Relaxed structures: P42/mnm TiO2(101) on R-3m MgB9N(0001)

2 cells of TiO2(101) on 2 of MgB9N(0001), with [10-1] along [1-210]; the film is strained by +3.4% and +0.3% in the plane and −1.2% along its normal. The learned potential PET-MAD placed the film on the substrate, for up to three pairs of terminations. DFT then relaxed up to 6 Å on each side of the interface, with the rest of the substrate held and the rest of the film rigid, and the same atoms of each slab alone.

The interface (108 B, 12 Mg, 12 N, 64 O and 32 Ti atoms), relaxed in r2SCAN+rVV10:
228
Lattice="5.4759 0 0 0 9.4845 0 0 0 51.84" pbc="T T F"
Mg 5.45 0.011 6.619
Mg 2.712 4.754 6.619
B 2.739 0.655 6.729
B 1.937 2.05 6.728
B 3.545 2.05 6.716
B 0.001 5.397 6.729
B 0.807 6.793 6.716
B 4.675 6.793 6.728
B 0.871 2.66 7.869
B 4.604 2.657 7.867
B 0 4.17 7.867
B 1.866 7.399 7.867
B 3.608 7.402 7.869
B 2.738 8.912 7.867
N 0.001 0 8.684
N 2.739 4.742 8.684
B 0.001 1.488 8.955
B 1.45 3.998 8.956
B 4.028 3.998 8.954
B 2.739 6.231 8.955
B 1.29 8.74 8.954
B 4.188 8.74 8.956
B 2.738 0.099 9.568
B 1.456 2.321 9.567
B 4.023 2.322 9.567
B 0 4.841 9.568
B 1.285 7.064 9.567
B 4.194 7.063 9.567
N 2.739 1.581 9.915
N 0.001 6.323 9.915
B 0.001 2.143 10.618
B 0.884 3.672 10.618
B 4.594 3.671 10.617
B 2.739 6.886 10.618
B 1.856 8.414 10.617
B 3.622 8.414 10.618
B 0 1.006 11.867
B 1.867 4.239 11.867
B 3.609 4.239 11.867
B 2.738 5.748 11.867
B 0.871 8.981 11.867
B 4.604 8.981 11.867
Mg 2.738 1.581 12.008
Mg 0 6.323 12.008
Mg 0 3.162 13.169
Mg 2.738 7.904 13.169
B 0.871 0.503 13.311
B 4.604 0.503 13.311
B 2.738 3.736 13.311
B 1.867 5.245 13.311
B 3.609 5.245 13.311
B 0 8.478 13.311
B 1.853 1.07 14.565
B 3.623 1.07 14.565
B 2.738 2.603 14.565
B 0.885 5.812 14.565
B 4.591 5.812 14.565
B 0 7.345 14.565
N 0 3.162 15.255
N 2.738 7.904 15.255
B 1.283 2.421 15.595
B 4.193 2.421 15.595
B 0 4.643 15.595
B 1.455 7.163 15.595
B 4.021 7.163 15.595
B 2.738 9.385 15.595
B 1.283 0.741 16.237
B 4.193 0.741 16.237
B 2.738 3.26 16.237
B 1.455 5.483 16.237
B 4.021 5.483 16.237
B 0 8.003 16.237
N 0 0 16.577
N 2.738 4.742 16.577
B 2.738 0.559 17.266
B 1.853 2.092 17.266
B 3.623 2.092 17.266
B 0 5.301 17.266
B 0.885 6.834 17.266
B 4.591 6.834 17.266
B 0.871 2.658 18.521
B 4.604 2.658 18.521
B 0 4.168 18.521
B 1.867 7.401 18.521
B 3.609 7.401 18.521
B 2.738 8.91 18.521
Mg 0 0 18.663
Mg 2.738 4.742 18.663
Mg 2.738 1.581 19.824
Mg 0 6.323 19.824
B 0 2.155 19.965
B 0.871 3.665 19.965
B 4.604 3.665 19.965
B 2.738 6.898 19.965
B 1.867 8.407 19.965
B 3.609 8.407 19.965
B 0.006 1.011 21.206
B 1.851 4.24 21.222
B 3.612 4.248 21.204
B 2.736 5.772 21.227
B 0.888 8.974 21.22
B 4.595 8.969 21.224
N 2.746 1.581 21.898
N 0.006 6.323 21.921
B 1.464 0.844 22.241
B 4.027 0.838 22.241
B 2.737 3.063 22.239
B 1.288 5.581 22.275
B 4.194 5.59 22.257
B 0.009 7.801 22.271
B 4.191 3.909 22.843
B 0.007 1.683 22.855
B 1.283 3.901 22.908
B 2.741 6.417 22.912
B 1.469 8.648 22.891
B 4.028 8.638 22.91
N 5.472 3.159 23.164
N 2.746 7.905 23.217
B 0.884 0.536 23.91
B 4.614 0.525 23.896
B 2.732 3.643 23.929
B 3.639 5.271 23.948
B 1.852 5.242 23.96
B 0.02 8.423 23.963
Mg 4.797 3.412 25.066
B 2.723 2.408 25.194
B 3.856 1.035 25.308
B 1.571 1.148 25.349
B 0.107 7.302 25.308
Mg 2.477 8.153 25.271
B 1.136 5.906 25.38
B 4.482 5.895 25.371
O 4.001 0.184 26.43
O 1.401 0.394 26.525
O 4.423 4.918 26.476
O 1.422 5.214 26.62
Ti 2.8 1.675 27.244
Ti 5.441 8.45 27.241
Ti 2.812 6.211 27.537
Ti 0.15 4.009 27.747
O 4.49 2.519 28.037
O 1.769 7.667 28.01
O 1.71 3.01 28.14
O 4.464 7.194 28.161
O 0.269 0.108 29.032
O 3.003 0.617 29.074
O 3.068 5.259 29.091
O 0.3 4.893 29.252
Ti 4.556 1.428 29.792
Ti 1.78 8.777 29.803
Ti 1.895 3.794 29.973
Ti 4.523 6.4 29.981
O 0.691 2.432 30.571
O 3.456 2.986 30.593
O 0.644 7.228 30.568
O 3.368 7.753 30.567
O 1.873 0.086 31.539
O 4.617 0.63 31.532
O 1.89 4.822 31.568
O 4.606 5.418 31.604
Ti 0.737 1.557 32.315
Ti 3.473 3.928 32.312
Ti 0.737 6.299 32.315
Ti 3.473 8.67 32.312
O 2.312 2.454 33.045
O 5.046 3.033 33.044
O 2.312 7.197 33.045
O 5.046 7.775 33.044
O 3.512 0.082 34.039
O 0.772 0.657 34.037
O 3.512 4.824 34.039
O 0.772 5.4 34.037
Ti 2.345 1.557 34.77
Ti 5.081 3.928 34.767
Ti 2.345 6.299 34.77
Ti 5.081 8.67 34.767
O 3.919 2.454 35.5
O 1.178 3.033 35.499
O 3.919 7.197 35.5
O 1.178 7.775 35.499
O 5.119 0.082 36.494
O 2.38 0.657 36.492
O 5.119 4.824 36.494
O 2.38 5.4 36.492
Ti 3.952 1.557 37.225
Ti 1.212 3.928 37.222
Ti 3.952 6.299 37.225
Ti 1.212 8.67 37.222
O 0.051 2.454 37.955
O 2.786 3.033 37.954
O 0.051 7.197 37.955
O 2.786 7.775 37.954
O 1.251 0.082 38.95
O 3.987 0.657 38.947
O 1.251 4.824 38.95
O 3.987 5.4 38.947
Ti 0.084 1.557 39.68
Ti 2.82 3.928 39.678
Ti 0.084 6.299 39.68
Ti 2.82 8.67 39.678
O 1.628 2.437 40.412
O 4.369 3.045 40.415
O 1.628 7.179 40.412
O 4.369 7.787 40.415
O 2.83 0.093 41.417
O 0.093 0.643 41.417
O 2.83 4.835 41.417
O 0.093 5.385 41.417
Ti 1.642 1.443 42.173
Ti 4.38 4.037 42.169
Ti 1.642 6.185 42.173
Ti 4.38 8.779 42.169
O 3.262 2.476 42.819
O 0.525 3.003 42.818
O 3.262 7.218 42.819
O 0.525 7.745 42.818
O 4.448 0.097 43.876
O 1.709 0.641 43.875
O 4.448 4.839 43.876
O 1.709 5.383 43.875
Ti 3.393 1.782 44.483
Ti 0.653 3.692 44.484
Ti 3.393 6.524 44.483
Ti 0.653 8.435 44.484
O 4.831 2.556 45.252
O 2.093 2.923 45.252
O 4.831 7.298 45.252
O 2.093 7.665 45.252

The strained slab of P42/mnm TiO2(101) alone (64 O and 32 Ti atoms), relaxed in r2SCAN+rVV10:
96
Lattice="5.4759 0 0 0 9.4845 0 0 0 32" pbc="T T F"
O 4.217 0.224 6.752
O 1.479 0.557 6.753
O 4.217 4.966 6.752
O 1.479 5.299 6.753
Ti 2.895 1.359 7.507
Ti 0.158 4.165 7.507
Ti 2.897 6.1 7.507
Ti 0.156 8.907 7.507
O 4.621 2.494 8.134
O 1.883 3.029 8.133
O 4.621 7.236 8.133
O 1.883 7.771 8.133
O 0.3 0.12 9.179
O 3.039 0.661 9.179
O 0.302 4.863 9.179
O 3.04 5.402 9.179
Ti 4.671 1.675 9.829
Ti 1.932 3.847 9.829
Ti 4.671 6.418 9.829
Ti 1.932 8.589 9.828
O 0.745 2.482 10.585
O 3.483 3.042 10.585
O 0.745 7.224 10.586
O 3.483 7.784 10.585
O 1.94 0.088 11.581
O 4.678 0.694 11.582
O 1.94 4.83 11.581
O 4.678 5.437 11.581
Ti 0.761 1.576 12.319
Ti 3.497 3.947 12.316
Ti 0.761 6.318 12.319
Ti 3.497 8.689 12.316
O 2.336 2.473 13.049
O 5.07 3.052 13.047
O 2.336 7.216 13.049
O 5.07 7.794 13.047
O 3.536 0.101 14.043
O 0.796 0.676 14.041
O 3.536 4.843 14.043
O 0.796 5.419 14.041
Ti 2.369 1.576 14.774
Ti 5.105 3.947 14.771
Ti 2.369 6.318 14.774
Ti 5.105 8.689 14.771
O 3.943 2.473 15.504
O 1.202 3.052 15.502
O 3.943 7.216 15.504
O 1.202 7.794 15.502
O 5.143 0.101 16.498
O 2.403 0.676 16.496
O 5.143 4.843 16.498
O 2.403 5.419 16.496
Ti 3.976 1.576 17.229
Ti 1.236 3.947 17.226
Ti 3.976 6.318 17.229
Ti 1.236 8.689 17.226
O 0.075 2.473 17.959
O 2.81 3.052 17.958
O 0.075 7.216 17.959
O 2.81 7.794 17.958
O 1.275 0.101 18.953
O 4.011 0.676 18.951
O 1.275 4.843 18.953
O 4.011 5.419 18.951
Ti 0.108 1.576 19.684
Ti 2.844 3.947 19.681
Ti 0.108 6.318 19.684
Ti 2.844 8.689 19.681
O 1.653 2.455 20.416
O 4.393 3.064 20.419
O 1.653 7.198 20.416
O 4.393 7.806 20.419
O 2.854 0.112 21.421
O 0.117 0.662 21.421
O 2.854 4.854 21.421
O 0.117 5.404 21.421
Ti 1.666 1.462 22.177
Ti 4.404 4.056 22.174
Ti 1.666 6.204 22.177
Ti 4.404 8.798 22.174
O 3.286 2.494 22.823
O 0.549 3.022 22.821
O 3.286 7.237 22.823
O 0.549 7.764 22.821
O 4.472 0.116 23.88
O 1.733 0.66 23.878
O 4.472 4.858 23.88
O 1.733 5.402 23.878
Ti 3.417 1.801 24.487
Ti 0.677 3.711 24.488
Ti 3.417 6.543 24.487
Ti 0.677 8.454 24.488
O 4.855 2.575 25.256
O 2.117 2.942 25.256
O 4.855 7.317 25.256
O 2.117 7.684 25.256
